Relaxed structures from a DFT study of these cases:
- MoO2Cl2 adsorbed on a full inhibitor layer of bis(dimethylamino)dimethylsilane (bound by SiMe2(NMe2)2 + 2 H* → SiC4H13N* + C2H7N; 2.0 per nm²) on amorphous WO3 with 4.1 OH per nm² (a model of tungsten's native oxide)
- the reaction [C4H12NSi]H* + MoO2Cl2 → [C4H12NSi]MoO2Cl* + HCl at a full inhibitor layer of bis(dimethylamino)dimethylsilane (bound by SiMe2(NMe2)2 + 2 H* → SiC4H13N* + C2H7N; 2.0 per nm²) on amorphous WO3 with 4.1 OH per nm² (a model of tungsten's native oxide)
- MoO2Cl2 adsorbed on a full inhibitor layer of bis(dimethylamino)dimethylsilane (bound by SiMe2(NMe2)2 + 2 H* → SiC4H13N* + C2H7N; 2.0 per nm²), less one molecule per cell, on amorphous WO3 with 4.1 OH per nm² (a model of tungsten's native oxide)
- the reaction O-H* + MoO2Cl2 → O-MoO2Cl* + HCl at a full inhibitor layer of bis(dimethylamino)dimethylsilane (bound by SiMe2(NMe2)2 + 2 H* → SiC4H13N* + C2H7N; 2.0 per nm²), less one molecule per cell, on amorphous WO3 with 4.1 OH per nm² (a model of tungsten's native oxide)
- the reaction O-[C4H13NSi]* + MoO2Cl2 → O-MoOCl2(O[C4H13NSi])* at a full inhibitor layer of bis(dimethylamino)dimethylsilane (bound by SiMe2(NMe2)2 + 2 H* → SiC4H13N* + C2H7N; 2.0 per nm²), less one molecule per cell, on amorphous WO3 with 4.1 OH per nm² (a model of tungsten's native oxide)

They can include metastable forms and reference structures, such as a clean host or a free molecule. Learned potentials proposed many of the starting structures, and made any amorphous part.

A slab (C12H39N3O75Si3W24), relaxed in r2SCAN+rVV10 with the first 41 atoms held:
156
Lattice="13 0 0 -6.5 11.2583 0 0 0 27.5" pbc="T T F"
O 9.265 6.312 6
O 4.03 7.802 6.834
O 5.083 1.396 6.901
O 6.802 7.093 6.995
W 8.525 6.497 7.505
O 9.619 2.319 7.848
W 5.19 7.299 7.954
O -4.59 11.031 8.09
O 8.461 4.839 8.161
O -3.351 7.589 8.39
W 5.209 1.922 8.495
O -0.436 8.037 8.541
O 4.078 3.421 8.591
O 6.772 2.964 8.651
O 0 2.267 8.779
O 4.562 5.848 8.786
O 1.914 5.646 9.039
W 8.707 3.062 9.056
O 5.324 8.605 9.173
O 6.236 0.538 9.312
O -2.498 9.727 9.434
O 3.776 1.086 9.534
O 7.17 6.813 9.628
W -1.751 8.041 9.59
W 3.143 4.679 9.686
W -3.952 10.958 9.659
O -5.116 9.355 10.006
O -2.032 6.262 10.066
O 8.383 1.628 10.191
O 9.856 3.882 10.182
O 2.038 3.284 10.321
W 0.402 2.379 10.407
O 1.269 0.734 10.642
W 6.707 8.163 10.662
O -0.513 4.042 10.75
W 7.045 0.512 11.014
O 11.819 1.503 11.228
O 2.555 7.682 11.188
O 1.342 10.29 11.179
O 3.686 5.254 11.291
O -0.996 8.367 11.286
O 5.696 9.837 11.327
W -1.924 4.964 11.425
O 5.254 7.318 11.634
O 5.409 0.146 11.777
O -3.496 10.362 11.786
O 9.195 5.71 11.999
O 7.721 7.894 12.211
W 5.122 11.241 12.22
O -1.032 6.089 12.448
W 3.571 7.046 12.391
O 3.284 1.656 12.546
O 7.271 1.703 12.512
O 3.462 10.999 12.701
O 0.617 2.769 12.828
O 10.561 3.739 12.786
W 3.891 0.117 12.932
W 8.761 6.796 13.338
O -2.752 7.743 13.289
W -0.744 8.221 13.281
O 1.015 8.907 13.292
O 2.222 6.074 13.482
O 3.571 8.451 13.6
O 12.608 0.008 13.68
O -1.442 9.753 13.835
O 4.538 5.789 13.984
O 7.181 6.027 14.108
O 5.317 1.027 14.211
W 6.88 1.87 14.325
O 6.216 3.547 14.328
O 2.7 3.428 14.398
W 2.316 9.782 14.379
O 7.961 0.124 14.467
W 0.79 3.213 14.512
O -3.76 11.005 14.519
O 8.682 2.856 14.552
O 9.659 5.471 14.554
W 10.234 3.728 14.657
O -0.832 4.092 14.716
O -0.547 7.309 14.733
O 10.97 1.842 14.81
O -4.68 8.211 14.926
W 2.975 5.226 14.985
O 3.987 10.491 15.29
W 6.093 5.257 15.396
O 0.502 1.769 15.528
W -4.621 9.842 15.612
W 11.765 0.468 15.676
O 1.255 4.816 15.67
O 1.805 9.08 15.843
H 4.041 1.581 16.028
O 4.453 4.456 16.051
H -0.875 6.004 16.124
O 6.721 10.405 16.088
O 6.915 1.755 16.245
O 3.034 6.587 16.307
O 5.63 6.867 16.316
H -1.912 8.003 16.487
O 10.365 3.861 16.579
O 7.177 4.672 16.596
H -3.151 6.734 16.62
H -1.083 10.476 17.04
C 3.714 1.643 17.063
H 2.827 2.275 17.12
N -1.172 6.137 17.109
C -2.259 7.16 17.077
O -3.707 9.749 17.063
H 3.836 9.474 17.189
O 11.441 0.843 17.315
Si 4.298 7.037 17.276
H 0.323 7.61 17.262
H 3.494 0.652 17.455
H 4.921 3.204 17.474
H 0.487 3.579 17.614
Si 6.438 1.348 17.708
H 0.843 5.99 17.725
Si -1.79 4.519 17.788
C 0.027 6.703 17.789
H 0.5 10.264 17.773
N 4.797 2.262 17.885
C 4.072 8.737 17.949
C -0.445 10.81 17.862
H -2.473 7.482 18.093
C -0.307 3.58 18.361
H 7.15 8.069 18.4
H 4.973 9.059 18.476
H -0.596 2.545 18.555
H 3.588 5.156 18.731
H 5.358 5.271 18.662
C 4.432 5.849 18.725
H 3.248 8.717 18.669
H 6.866 10.569 18.668
H 8.57 1.699 18.763
H 9.133 5.355 18.809
H -0.226 6.925 18.827
H -0.921 10.531 18.805
H 7.589 3.155 18.871
C 7.562 2.068 18.98
C 10.073 4.947 19.184
C 4.36 2.39 19.297
H 3.379 2.864 19.33
H 0.08 4.021 19.284
H -4.37 8.13 19.358
C 7.542 8.059 19.431
H -4.629 10.609 19.593
H 4.286 1.394 19.734
H 9.846 4.037 19.744
H 4.435 6.384 19.677
C -5.708 10.45 19.675
H 5.074 2.99 19.854
H -2.486 5.661 19.885
H 7.293 7.098 19.886
H 7.315 1.804 20.009
N 7.055 9.142 20.271
H -6.124 11.226 20.319
H 6.062 9.024 20.429

A slab (C8Cl2H28MoN2O77Si2W24), relaxed in r2SCAN+rVV10 with the first 41 atoms held:
144
Lattice="13 0 0 -6.5 11.2583 0 0 0 27.5" pbc="T T F"
O 9.265 6.312 6
O 4.03 7.802 6.834
O 5.083 1.396 6.901
O 6.802 7.093 6.995
W 8.525 6.497 7.505
O 9.619 2.319 7.848
W 5.19 7.299 7.954
O -4.59 11.031 8.09
O 8.461 4.839 8.161
O -3.351 7.589 8.39
W 5.209 1.922 8.495
O -0.436 8.037 8.541
O 4.078 3.421 8.591
O 6.772 2.964 8.651
O 0 2.267 8.779
O 4.562 5.848 8.786
O 1.914 5.646 9.039
W 8.707 3.062 9.056
O 5.324 8.605 9.173
O 6.236 0.538 9.312
O -2.498 9.727 9.434
O 3.776 1.086 9.534
O 7.17 6.813 9.628
W -1.751 8.041 9.59
W 3.143 4.679 9.686
W -3.952 10.958 9.659
O -5.116 9.355 10.006
O -2.032 6.262 10.066
O 8.383 1.628 10.191
O 9.856 3.882 10.182
O 2.038 3.284 10.321
W 0.402 2.379 10.407
O 1.269 0.734 10.642
W 6.707 8.163 10.662
O -0.513 4.042 10.75
W 7.045 0.512 11.014
O 11.819 1.503 11.228
O 2.555 7.682 11.188
O 1.342 10.29 11.179
O 3.686 5.254 11.291
O -0.996 8.367 11.286
O 5.685 9.818 11.346
W -1.935 4.963 11.431
O 5.277 7.284 11.628
O -3.479 10.379 11.749
O 5.405 0.178 11.792
O 9.236 5.732 12.006
O 7.744 7.892 12.204
W 5.109 11.241 12.222
O -0.988 6.069 12.434
W 3.59 7.052 12.366
O 7.304 1.643 12.565
O 3.258 1.64 12.684
O 3.453 11 12.728
O 0.67 2.792 12.793
O 10.538 3.728 12.786
W 3.861 0.076 12.974
O -2.671 7.71 13.259
W -0.692 8.199 13.264
O 1.059 8.893 13.321
W 8.798 6.836 13.355
O 2.325 6.053 13.453
O 3.61 8.448 13.595
O 12.594 0.039 13.669
O -1.393 9.722 13.812
O 4.613 5.811 14.009
O 7.221 5.98 14.064
O 5.321 0.964 14.254
W 6.9 1.749 14.377
O 6.222 3.483 14.351
W 2.392 9.749 14.431
W 0.74 3.272 14.459
O -3.822 10.839 14.451
O 7.981 0.089 14.551
O 8.645 2.84 14.58
O 9.664 5.457 14.565
O 2.636 3.476 14.706
W 10.195 3.7 14.659
O -0.871 4.109 14.68
O -0.473 7.24 14.722
O 10.948 1.831 14.793
O -4.538 8.193 14.879
W 3.132 5.277 15.012
H 0.541 5.872 15.075
O 4.031 10.467 15.332
O 1.112 5.113 15.368
W 6.212 5.13 15.351
O 0.441 1.866 15.492
W 11.786 0.489 15.705
W -4.55 9.772 15.768
O 1.869 8.999 15.859
O 4.526 4.487 16.067
O 6.853 10.629 16.084
H -1.155 6.12 16.174
O 6.888 1.731 16.295
H 4.124 1.789 16.341
O 5.797 6.822 16.263
O 2.948 6.512 16.361
O 10.379 3.82 16.579
O 7.318 4.664 16.578
H -2.397 7.931 16.69
H -3.441 6.49 16.808
O -3.329 10.016 16.952
N -1.381 6.164 17.179
H 3.465 6.418 17.21
C -2.6 7.022 17.248
O 11.417 0.931 17.312
O 7.624 8.457 17.263
C 3.869 1.862 17.396
H 0.64 3.832 17.421
H -0.102 7.83 17.353
H 3.02 2.535 17.515
H -1.08 10.557 17.496
H 0.681 6.276 17.662
H 3.629 0.877 17.789
Si 6.606 1.435 17.842
H 5.178 3.372 17.785
Si -1.748 4.444 17.792
C -0.226 6.853 17.82
Mo 6.193 7.641 17.867
H 0.624 10.352 17.919
O 5.101 8.888 18.093
N 5.032 2.42 18.152
C -0.119 3.665 18.184
C -0.283 10.92 18.15
H -0.258 2.591 18.311
H -2.816 7.271 18.285
H 8.865 1.813 18.576
H 7.893 3.268 18.792
Cl 4.552 5.897 18.797
C 7.893 2.184 18.918
H -0.428 6.967 18.885
H 0.252 4.083 19.124
H 9.272 5.085 19.143
H -0.557 10.71 19.186
C 10.266 4.681 19.333
C 4.708 2.549 19.598
H 3.784 3.114 19.707
H 10.157 3.722 19.844
Cl 7.311 7.07 19.837
H 4.585 1.553 20.02
H 7.786 1.938 19.975
H -2.217 5.357 20.019
H 5.509 3.083 20.102

A slab (C8Cl2H28MoN2O77Si2W24), relaxed in r2SCAN+rVV10 with the first 41 atoms held:
144
Lattice="13 0 0 -6.5 11.2583 0 0 0 27.5" pbc="T T F"
O 9.265 6.312 6
O 4.03 7.802 6.834
O 5.083 1.396 6.901
O 6.802 7.093 6.995
W 8.525 6.497 7.505
O 9.619 2.319 7.848
W 5.19 7.299 7.954
O -4.59 11.031 8.09
O 8.461 4.839 8.161
O -3.351 7.589 8.39
W 5.209 1.922 8.495
O -0.436 8.037 8.541
O 4.078 3.421 8.591
O 6.772 2.964 8.651
O 0 2.267 8.779
O 4.562 5.848 8.786
O 1.914 5.646 9.039
W 8.707 3.062 9.056
O 5.324 8.605 9.173
O 6.236 0.538 9.312
O -2.498 9.727 9.434
O 3.776 1.086 9.534
O 7.17 6.813 9.628
W -1.751 8.041 9.59
W 3.143 4.679 9.686
W -3.952 10.958 9.659
O -5.116 9.355 10.006
O -2.032 6.262 10.066
O 8.383 1.628 10.191
O 9.856 3.882 10.182
O 2.038 3.284 10.321
W 0.402 2.379 10.407
O 1.269 0.734 10.642
W 6.707 8.163 10.662
O -0.513 4.042 10.75
W 7.045 0.512 11.014
O 11.819 1.503 11.228
O 2.555 7.682 11.188
O 1.342 10.29 11.179
O 3.686 5.254 11.291
O -0.996 8.367 11.286
O 5.686 9.819 11.347
W -1.936 4.963 11.431
O 5.277 7.284 11.627
O 5.405 0.176 11.792
O -3.479 10.377 11.75
O 9.235 5.73 12.006
O 7.743 7.891 12.206
W 5.109 11.241 12.223
O -0.991 6.072 12.432
W 3.59 7.053 12.367
O 7.304 1.643 12.565
O 3.259 1.637 12.687
O 3.453 10.998 12.732
O 0.671 2.79 12.794
O 10.539 3.728 12.786
W 3.862 0.073 12.975
O -2.672 7.709 13.26
W -0.688 8.197 13.263
O 1.061 8.892 13.321
W 8.799 6.834 13.356
O 2.326 6.05 13.452
O 3.612 8.449 13.594
O 12.594 0.04 13.67
O -1.392 9.72 13.811
O 4.613 5.813 14.011
O 7.222 5.976 14.067
O 5.321 0.963 14.255
W 6.898 1.754 14.376
O 6.22 3.483 14.354
W 2.394 9.753 14.433
W 0.741 3.27 14.46
O -3.82 10.835 14.454
O 7.982 0.089 14.55
O 8.647 2.84 14.578
O 9.666 5.457 14.565
O 2.636 3.474 14.707
W 10.197 3.699 14.659
O -0.869 4.108 14.679
O -0.469 7.236 14.72
O 10.949 1.83 14.796
O -4.538 8.188 14.885
W 3.132 5.276 15.011
H 0.542 5.872 15.071
O 4.033 10.466 15.334
O 1.112 5.111 15.366
W 6.211 5.135 15.359
O 0.443 1.866 15.496
W 11.788 0.487 15.706
W -4.549 9.768 15.769
O 1.868 9.001 15.859
O 4.526 4.486 16.068
O 6.852 10.623 16.08
H -1.142 6.113 16.173
O 6.895 1.731 16.293
H 4.134 1.788 16.342
O 5.797 6.821 16.268
O 2.946 6.512 16.36
O 10.383 3.821 16.579
O 7.317 4.661 16.583
H -2.375 7.929 16.673
H -3.428 6.496 16.802
O -3.332 10.012 16.958
N -1.37 6.162 17.178
H 3.469 6.422 17.205
C -2.584 7.027 17.239
O 11.422 0.927 17.315
H -0.072 7.815 17.336
O 7.62 8.453 17.267
C 3.881 1.859 17.398
H 0.642 3.836 17.422
H 3.034 2.534 17.52
H -1.075 10.55 17.476
H 0.689 6.258 17.677
H 3.638 0.873 17.788
Si 6.617 1.421 17.839
H 5.196 3.363 17.789
Si -1.745 4.445 17.792
C -0.213 6.848 17.818
Mo 6.189 7.644 17.876
H 0.627 10.337 17.899
O 5.098 8.892 18.095
C -0.279 10.906 18.134
N 5.046 2.411 18.154
C -0.117 3.662 18.183
H -0.256 2.585 18.298
H -2.799 7.286 18.274
H 8.878 1.783 18.572
H 7.915 3.242 18.796
Cl 4.555 5.897 18.801
C 7.909 2.157 18.917
H -0.423 6.98 18.879
H 0.255 4.069 19.127
H 9.272 5.089 19.137
H -0.554 10.689 19.168
C 10.267 4.688 19.33
C 4.724 2.538 19.601
H 3.805 3.109 19.712
H 10.161 3.734 19.85
Cl 7.301 7.091 19.854
H 4.595 1.541 20.02
H 7.802 1.906 19.973
H -2.219 5.372 20.011
H 5.53 3.064 20.106

A slab (C8H28N2O75Si2W24), relaxed in r2SCAN+rVV10 with the first 41 atoms held:
139
Lattice="13 0 0 -6.5 11.2583 0 0 0 27.5" pbc="T T F"
O 9.265 6.312 6
O 4.03 7.802 6.834
O 5.083 1.396 6.901
O 6.802 7.093 6.995
W 8.525 6.497 7.505
O 9.619 2.319 7.848
W 5.19 7.299 7.954
O -4.59 11.031 8.09
O 8.461 4.839 8.161
O -3.351 7.589 8.39
W 5.209 1.922 8.495
O -0.436 8.037 8.541
O 4.078 3.421 8.591
O 6.772 2.964 8.651
O 0 2.267 8.779
O 4.562 5.848 8.786
O 1.914 5.646 9.039
W 8.707 3.062 9.056
O 5.324 8.605 9.173
O 6.236 0.538 9.312
O -2.498 9.727 9.434
O 3.776 1.086 9.534
O 7.17 6.813 9.628
W -1.751 8.041 9.59
W 3.143 4.679 9.686
W -3.952 10.958 9.659
O -5.116 9.355 10.006
O -2.032 6.262 10.066
O 8.383 1.628 10.191
O 9.856 3.882 10.182
O 2.038 3.284 10.321
W 0.402 2.379 10.407
O 1.269 0.734 10.642
W 6.707 8.163 10.662
O -0.513 4.042 10.75
W 7.045 0.512 11.014
O 11.819 1.503 11.228
O 2.555 7.682 11.188
O 1.342 10.29 11.179
O 3.686 5.254 11.291
O -0.996 8.367 11.286
O 5.713 9.832 11.337
W -1.934 4.96 11.425
O 5.265 7.301 11.627
O 5.398 0.136 11.772
O -3.502 10.376 11.784
O 9.212 5.703 12.005
O 7.731 7.88 12.206
W 5.13 11.237 12.226
O -1.025 6.092 12.441
W 3.574 7.049 12.373
O 7.21 1.722 12.5
O 3.274 1.664 12.607
O 3.476 10.966 12.69
O 10.589 3.728 12.789
W 3.894 0.115 12.942
O 0.65 2.79 12.869
W 8.738 6.777 13.349
W -0.752 8.157 13.278
O 1.008 8.815 13.285
O 2.336 5.965 13.417
O -2.745 7.698 13.352
O 3.567 8.415 13.613
O 12.598 0.006 13.699
O -1.431 9.699 13.814
O 4.63 5.781 14.02
O 7.245 5.941 14.111
O 5.284 0.974 14.243
W 6.821 1.883 14.33
O 7.946 0.07 14.376
O 6.166 3.508 14.412
W 2.278 9.748 14.391
O 8.638 2.847 14.49
W 0.736 3.243 14.539
O -3.771 10.976 14.517
W 10.183 3.687 14.65
O 9.682 5.44 14.573
O -0.496 7.217 14.743
O 10.931 1.81 14.777
O 2.632 3.434 14.762
O -0.867 4.098 14.776
O -4.727 8.217 14.91
W 3.169 5.248 14.989
H 0.592 5.866 15.164
O 3.942 10.455 15.322
O 0.433 1.805 15.539
O 1.162 5.108 15.458
W 6.193 5.414 15.594
W -4.671 9.846 15.609
W 11.701 0.442 15.691
O 1.724 9.082 15.854
O 4.529 4.526 16.147
H -1.197 6.039 16.131
O 6.683 10.44 16.096
H 3.973 1.21 16.227
O 7.003 1.64 16.226
O 3.006 6.654 16.21
O 5.791 6.943 16.307
H 3.879 7.083 16.375
H -2.35 7.909 16.477
O 10.288 3.768 16.579
O 7.307 4.719 16.717
H -3.491 6.568 16.753
H 4.994 3.132 17.124
N -1.446 6.137 17.13
C -2.604 7.077 17.127
O -3.765 9.755 17.062
C 3.724 1.565 17.226
H 2.864 2.232 17.157
H -1.114 10.456 17.164
O 11.365 0.872 17.313
H -0.069 7.729 17.256
H 0.454 3.738 17.549
Si 6.486 1.336 17.702
H 0.604 6.153 17.679
N 4.885 2.325 17.773
Si -1.908 4.459 17.793
C -0.27 6.791 17.773
H 3.497 0.721 17.873
H 0.466 10.244 17.91
C -0.461 10.823 17.959
H -2.773 7.441 18.137
C -0.329 3.645 18.302
H -0.521 2.582 18.459
H 7.742 3.131 18.738
H 8.607 1.599 18.799
H -0.501 6.974 18.822
C 7.629 2.066 18.947
H 9.018 5.164 18.91
H -0.942 10.63 18.921
H 3.636 3.484 19.01
C 4.558 2.909 19.096
H 0.037 4.083 19.234
C 9.992 4.798 19.239
H 5.366 3.564 19.412
H 4.419 2.109 19.823
H 9.839 3.875 19.802
H -2.563 5.529 19.92
H 7.328 1.917 19.985

A slab (C8H28N2O75Si2W24), relaxed in r2SCAN+rVV10 with the first 41 atoms held:
139
Lattice="13 0 0 -6.5 11.2583 0 0 0 27.5" pbc="T T F"
O 9.265 6.312 6
O 4.03 7.802 6.834
O 5.083 1.396 6.901
O 6.802 7.093 6.995
W 8.525 6.497 7.505
O 9.619 2.319 7.848
W 5.19 7.299 7.954
O -4.59 11.031 8.09
O 8.461 4.839 8.161
O -3.351 7.589 8.39
W 5.209 1.922 8.495
O -0.436 8.037 8.541
O 4.078 3.421 8.591
O 6.772 2.964 8.651
O 0 2.267 8.779
O 4.562 5.848 8.786
O 1.914 5.646 9.039
W 8.707 3.062 9.056
O 5.324 8.605 9.173
O 6.236 0.538 9.312
O -2.498 9.727 9.434
O 3.776 1.086 9.534
O 7.17 6.813 9.628
W -1.751 8.041 9.59
W 3.143 4.679 9.686
W -3.952 10.958 9.659
O -5.116 9.355 10.006
O -2.032 6.262 10.066
O 8.383 1.628 10.191
O 9.856 3.882 10.182
O 2.038 3.284 10.321
W 0.402 2.379 10.407
O 1.269 0.734 10.642
W 6.707 8.163 10.662
O -0.513 4.042 10.75
W 7.045 0.512 11.014
O 11.819 1.503 11.228
O 2.555 7.682 11.188
O 1.342 10.29 11.179
O 3.686 5.254 11.291
O -0.996 8.367 11.286
O 5.708 9.838 11.329
W -1.928 4.965 11.417
O 5.269 7.302 11.627
O 5.384 0.147 11.774
O -3.509 10.361 11.797
O 9.224 5.708 11.99
O 7.748 7.884 12.197
W 5.138 11.237 12.234
O -1.025 6.094 12.447
W 3.576 7.044 12.371
O 7.196 1.705 12.508
O 3.247 1.614 12.707
O 3.484 10.958 12.704
O 10.589 3.717 12.755
O 0.649 2.818 12.891
W 3.905 0.064 12.968
W 8.732 6.759 13.342
W -0.732 8.135 13.285
O 1.024 8.817 13.265
O 2.316 5.978 13.425
O -2.746 7.673 13.416
O 3.588 8.412 13.607
O 6.131 11.234 13.691
O -1.412 9.692 13.798
O 4.608 5.768 13.997
O 7.196 5.927 14.033
O 5.293 0.971 14.287
O 7.929 0.05 14.397
W 6.838 1.87 14.35
O 8.653 2.772 14.427
W 2.291 9.74 14.374
O 6.192 3.5 14.459
W 0.722 3.256 14.567
W 10.183 3.646 14.606
O 9.618 5.381 14.568
O -3.729 10.858 14.583
O 10.965 1.778 14.682
O -0.433 7.235 14.746
O 2.625 3.442 14.8
O -0.896 4.089 14.788
O 8.206 8.143 14.914
W 3.141 5.26 14.991
H 0.535 5.854 15.291
O 3.948 10.462 15.328
O 0.439 1.802 15.55
O 1.143 5.097 15.5
W 6.176 5.448 15.549
W -4.712 9.758 15.633
W 11.708 0.449 15.674
O 1.77 9.048 15.835
H -1.443 10.435 15.988
O 4.544 4.558 16.131
O 6.665 10.424 16.098
H -1.782 6.244 16.203
O 3.001 6.663 16.207
O 5.762 6.996 16.214
O 7.047 1.647 16.284
H 3.869 7.112 16.339
H 3.274 1.04 16.409
O 10.199 3.602 16.516
H 4.786 2.772 16.7
O 7.384 4.871 16.668
H -2.645 7.697 16.739
H -0.074 9.85 16.912
C -0.959 10.494 16.961
H 8.999 5.755 17.106
C -2.183 6.769 17.064
O -3.888 9.571 17.129
O 11.366 0.95 17.276
Si 6.15 0.907 17.392
C 3.344 1.515 17.384
N 4.692 2.13 17.508
H 2.585 2.294 17.456
H -0.168 4.741 17.691
N -3.201 5.921 17.748
H -1.637 10.099 17.718
H -1.38 6.991 17.766
Si 10.442 4.184 17.985
H 3.199 0.774 18.169
C -0.779 4.273 18.465
H -0.437 3.24 18.586
H 3.965 3.771 18.611
C 4.764 3.035 18.686
H 5.721 3.552 18.674
H -4.067 7.607 18.663
H 8.31 3.526 18.911
C -3.756 6.601 18.944
H 7.831 0.25 18.982
C 6.915 0.839 19.077
H 9.566 2.322 19.236
C 9.345 3.392 19.229
H 8.39 6.037 19.312
H -0.618 4.798 19.409
H 7.178 1.794 19.523
H 4.659 2.451 19.599
H -2.986 6.66 19.714
H 6.255 0.301 19.762
H 9.473 3.781 20.24

A slab (C8Cl2H28MoN2O77Si2W24), relaxed in r2SCAN+rVV10 with the first 41 atoms held:
144
Lattice="13 0 0 -6.5 11.2583 0 0 0 27.5" pbc="T T F"
O 9.265 6.312 6
O 4.03 7.802 6.834
O 5.083 1.396 6.901
O 6.802 7.093 6.995
W 8.525 6.497 7.505
O 9.619 2.319 7.848
W 5.19 7.299 7.954
O -4.59 11.031 8.09
O 8.461 4.839 8.161
O -3.351 7.589 8.39
W 5.209 1.922 8.495
O -0.436 8.037 8.541
O 4.078 3.421 8.591
O 6.772 2.964 8.651
O 0 2.267 8.779
O 4.562 5.848 8.786
O 1.914 5.646 9.039
W 8.707 3.062 9.056
O 5.324 8.605 9.173
O 6.236 0.538 9.312
O -2.498 9.727 9.434
O 3.776 1.086 9.534
O 7.17 6.813 9.628
W -1.751 8.041 9.59
W 3.143 4.679 9.686
W -3.952 10.958 9.659
O -5.116 9.355 10.006
O -2.032 6.262 10.066
O 8.383 1.628 10.191
O 9.856 3.882 10.182
O 2.038 3.284 10.321
W 0.402 2.379 10.407
O 1.269 0.734 10.642
W 6.707 8.163 10.662
O -0.513 4.042 10.75
W 7.045 0.512 11.014
O 11.819 1.503 11.228
O 2.555 7.682 11.188
O 1.342 10.29 11.179
O 3.686 5.254 11.291
O -0.996 8.367 11.286
O 5.688 9.831 11.342
W -1.93 4.963 11.43
O 5.28 7.293 11.633
O 5.385 0.182 11.775
O -3.503 10.388 11.79
O 9.227 5.748 11.973
O 7.753 7.925 12.199
W 5.11 11.242 12.229
O -1.02 6.093 12.448
W 3.574 7.035 12.376
O 7.293 1.617 12.556
O 3.27 1.647 12.731
O 3.45 11.007 12.718
O 10.552 3.743 12.78
O 0.665 2.828 12.881
W 3.902 0.084 12.969
W 8.75 6.8 13.331
W -0.717 8.18 13.272
O 1.038 8.894 13.285
O 2.305 6.071 13.45
O -2.726 7.711 13.375
O 3.616 8.464 13.581
O 12.591 0.022 13.687
O -1.403 9.726 13.804
O 4.589 5.842 14.041
O 7.165 5.945 13.95
O 5.341 0.952 14.284
O 6.213 3.449 14.33
W 6.938 1.72 14.39
W 2.367 9.705 14.404
O 7.965 0.063 14.545
O 8.638 2.802 14.508
O 9.593 5.43 14.538
W 0.728 3.248 14.563
O -3.724 10.878 14.559
W 10.176 3.698 14.66
O -0.431 7.262 14.72
O 10.909 1.806 14.792
O -0.926 4.054 14.788
O 2.573 3.473 14.871
O 8.239 8.136 14.926
W 3.081 5.354 15.081
H 0.438 5.869 15.183
W 6.168 5.091 15.279
O 3.972 10.464 15.345
O 1.058 5.12 15.401
O 0.421 1.785 15.55
W -4.674 9.764 15.631
W 11.729 0.476 15.709
O 1.84 8.943 15.82
O 4.548 4.493 16.093
H -2.133 6.389 16.089
O 6.69 10.407 16.078
H 3.493 1.263 16.228
O 5.852 6.883 16.193
H -1.376 10.472 16.174
O 6.95 1.722 16.328
O 2.969 6.559 16.317
O 7.316 4.719 16.505
O 10.166 3.8 16.562
H -2.391 7.875 17.031
H 4.834 2.965 17.082
C -2.024 6.851 17.063
O -3.821 9.623 17.108
H 0.013 9.938 17.116
C -0.889 10.56 17.145
O 11.399 0.927 17.324
C 3.39 1.561 17.268
H 2.599 2.306 17.346
H -0.98 6.846 17.369
Si 6.163 1.005 17.543
H 0.005 4.632 17.593
H 2.078 6.998 17.594
N 4.672 2.168 17.727
H 9.18 6.183 17.819
H 3.155 0.696 17.885
H -1.554 10.152 17.908
Si -2.398 4.268 18.041
Mo 5.865 7.178 17.974
N -2.825 6.087 18.07
H -0.363 3.037 18.278
C -0.59 4.106 18.34
O 7.503 7.291 18.456
Cl 4.769 9.067 18.563
Cl 1.383 7.234 18.714
O 5.194 5.855 18.794
H 7.991 0.457 19.007
H 3.675 3.489 19.033
C 4.501 2.78 19.074
C 7.061 1.015 19.153
H 9.576 2.433 19.213
H 8.488 3.834 19.173
H 5.401 3.322 19.347
C 9.522 3.517 19.325
H -0.289 4.466 19.326
H -2.98 7.759 19.333
C -2.679 6.716 19.411
H 7.312 1.998 19.541
H -1.635 6.649 19.713
H 4.289 1.996 19.8
H 6.482 0.478 19.909
H -3.324 6.211 20.125
H 9.83 3.768 20.341
